Relaxed structures: F-43m CdSe(100) on I-42m Cu2CdSiTe4(001)

2 cells of CdSe(100) on 1 of Cu2CdSiTe4(001), with [001] along [100]; the film is strained by +0.1% and +0.1% in the plane and −0.1% along its normal. The learned potential PET-MAD placed the film on the substrate, for up to three pairs of terminations. DFT then relaxed up to 6 Å on each side of the interface, with the rest of the substrate held and the rest of the film rigid, and the same atoms of each slab alone.

The interface (20 Cd, 8 Cu, 16 Se, 4 Si and 16 Te atoms), relaxed in r2SCAN+rVV10:
64
Lattice="6.1193 0 0 0 6.1193 0 0 0 60.48" pbc="T T F"
Cu 3.054 0.032 7.619
Te 4.938 1.543 7.627
Te 1.202 4.6 7.623
Cd 3.054 3.055 9.164
Si 6.117 0.001 9.259
Te 1.423 1.406 10.833
Te 4.691 4.713 10.828
Cu 3.06 0 12.181
Cu 0 3.06 12.181
Te 4.465 1.655 13.537
Te 1.655 4.465 13.537
Cd 0 0 15.128
Si 3.06 3.06 15.128
Te 1.655 1.655 16.719
Te 4.465 4.465 16.719
Cu 3.06 0 18.075
Cu 0 3.06 18.075
Te 4.714 1.405 19.431
Te 1.405 4.714 19.431
Si 0 0 21.022
Cd 3.06 3.06 21.022
Te 1.405 1.405 22.613
Te 4.714 4.714 22.613
Cu 3.06 0 23.969
Cu 0 3.06 23.969
Te 4.453 1.658 25.316
Te 1.67 4.456 25.317
Si 3.06 3.055 26.937
Cd 0 6.116 26.864
Te 1.543 1.716 28.478
Te 4.579 4.393 28.477
Cu 0 3.053 30.071
Cd 3.061 6.113 30.192
Se 4.739 1.593 31.376
Se 1.384 4.511 31.374
Cd 3.061 3.053 32.834
Cd 0.002 6.111 32.97
Se 1.562 1.54 34.417
Se 4.564 4.562 34.417
Cd 0.005 3.052 35.934
Cd 3.065 6.112 35.934
Se 4.595 1.522 37.46
Se 1.535 4.582 37.46
Cd 3.065 3.052 38.986
Cd 0.005 6.112 38.986
Se 1.535 1.522 40.511
Se 4.595 4.582 40.511
Cd 0.005 3.052 42.037
Cd 3.065 6.112 42.037
Se 4.595 1.522 43.563
Se 1.535 4.582 43.563
Cd 3.065 3.052 45.089
Cd 0.005 6.112 45.089
Se 1.535 1.522 46.614
Se 4.595 4.582 46.614
Cd 0.005 3.052 48.14
Cd 3.065 6.112 48.14
Se 4.601 1.537 49.654
Se 1.522 4.574 49.653
Cd 3.061 3.055 51.202
Cd 0 6.112 51.2
Se 1.735 1.319 52.752
Se 4.396 4.778 52.758
Cd 0.008 3.05 52.869

The strained slab of F-43m CdSe(100) alone (16 Cd and 16 Se atoms), relaxed in r2SCAN+rVV10:
32
Lattice="6.1193 0 0 0 6.1193 0 0 0 35.84" pbc="T T F"
Cd 3.072 6.113 7.088
Se 4.8 1.724 7.2
Se 1.34 4.384 7.195
Cd 3.065 3.051 8.755
Cd 0.008 6.109 8.755
Se 1.546 1.512 10.303
Se 4.588 4.589 10.302
Cd 0.01 3.052 11.818
Cd 3.07 6.112 11.818
Se 4.6 1.523 13.343
Se 1.54 4.582 13.343
Cd 3.07 3.052 14.869
Cd 0.01 6.112 14.869
Se 1.54 1.523 16.395
Se 4.6 4.582 16.395
Cd 0.01 3.052 17.921
Cd 3.07 6.112 17.921
Se 4.6 1.523 19.446
Se 1.54 4.582 19.446
Cd 3.07 3.052 20.972
Cd 0.01 6.112 20.972
Se 1.54 1.523 22.498
Se 4.6 4.582 22.498
Cd 0.01 3.052 24.024
Cd 3.07 6.112 24.024
Se 4.606 1.537 25.538
Se 1.528 4.574 25.536
Cd 3.066 3.055 27.085
Cd 0.005 6.112 27.084
Se 1.74 1.319 28.635
Se 4.401 4.778 28.642
Cd 0.013 3.05 28.752

The interface (20 Cd, 8 Cu, 16 Se, 4 Si and 16 Te atoms), relaxed in r2SCAN+rVV10:
64
Lattice="6.1193 0 0 0 6.1193 0 0 0 61.44" pbc="T T F"
Cu 3.054 0.032 6.851
Te 4.938 1.543 6.858
Te 1.202 4.6 6.854
Cd 3.054 3.055 8.395
Si 6.117 0.001 8.49
Te 1.423 1.406 10.064
Te 4.691 4.713 10.059
Cu 3.06 0 11.412
Cu 0 3.06 11.412
Te 4.465 1.655 12.768
Te 1.655 4.465 12.768
Cd 0 0 14.359
Si 3.06 3.06 14.359
Te 1.655 1.655 15.95
Te 4.465 4.465 15.95
Cu 3.06 0 17.306
Cu 0 3.06 17.306
Te 4.714 1.405 18.662
Te 1.405 4.714 18.662
Si 0 0 20.253
Cd 3.06 3.06 20.253
Te 1.405 1.405 21.844
Te 4.714 4.714 21.844
Cu 3.06 0 23.2
Cu 0 3.06 23.2
Te 4.483 1.642 24.554
Te 1.631 4.474 24.567
Si 3.061 3.053 26.13
Cd 0.017 0.017 26.232
Te 4.312 4.55 27.743
Te 1.786 1.617 27.781
Cu 5.725 2.624 28.437
Se 4.856 0.992 29.936
Cd 4.345 3.021 31.365
Cd 0.69 0.537 31.476
Se 2.439 1.755 32.907
Se 5.512 4.724 32.915
Cd 3.849 0.06 34.421
Cd 0.811 3.127 34.48
Se 5.399 1.603 35.964
Se 2.339 4.662 35.964
Cd 0.809 0.073 37.49
Cd 3.869 3.132 37.49
Se 2.339 1.603 39.015
Se 5.399 4.662 39.015
Cd 3.869 0.073 40.541
Cd 0.809 3.132 40.541
Se 5.399 1.603 42.067
Se 2.339 4.662 42.067
Cd 0.809 0.073 43.593
Cd 3.869 3.132 43.593
Se 2.339 1.603 45.118
Se 5.399 4.662 45.118
Cd 3.869 0.073 46.644
Cd 0.809 3.132 46.644
Se 5.399 1.603 48.17
Se 2.339 4.662 48.17
Cd 0.795 0.089 49.69
Cd 3.881 3.114 49.688
Se 2.344 1.601 51.233
Se 5.398 4.658 51.227
Cd 1.18 3.495 52.677
Cd 3.509 5.816 52.676
Se 2.321 4.683 54.556

The strained slab of F-43m CdSe(100) alone (16 Cd and 16 Se atoms), relaxed in r2SCAN+rVV10:
32
Lattice="6.1193 0 0 0 6.1193 0 0 0 38.4" pbc="T T F"
Se 5.376 1.56 6.709
Cd 0.444 0.43 8.587
Cd 4.246 2.746 8.586
Se 2.341 1.585 10.041
Se 5.402 4.643 10.04
Cd 3.855 0.037 11.576
Cd 0.822 3.125 11.578
Se 5.399 1.581 13.098
Se 2.34 4.64 13.098
Cd 0.81 0.051 14.624
Cd 3.87 3.111 14.624
Se 2.34 1.581 16.149
Se 5.399 4.64 16.149
Cd 3.87 0.051 17.675
Cd 0.81 3.111 17.675
Se 5.399 1.581 19.201
Se 2.34 4.64 19.201
Cd 0.81 0.051 20.727
Cd 3.87 3.111 20.727
Se 2.34 1.581 22.253
Se 5.399 4.64 22.253
Cd 3.87 0.051 23.778
Cd 0.81 3.111 23.778
Se 5.399 1.581 25.304
Se 2.34 4.64 25.304
Cd 0.796 0.068 26.824
Cd 3.882 3.092 26.822
Se 2.345 1.579 28.367
Se 5.399 4.636 28.361
Cd 1.181 3.473 29.811
Cd 3.51 5.795 29.81
Se 2.322 4.661 31.69
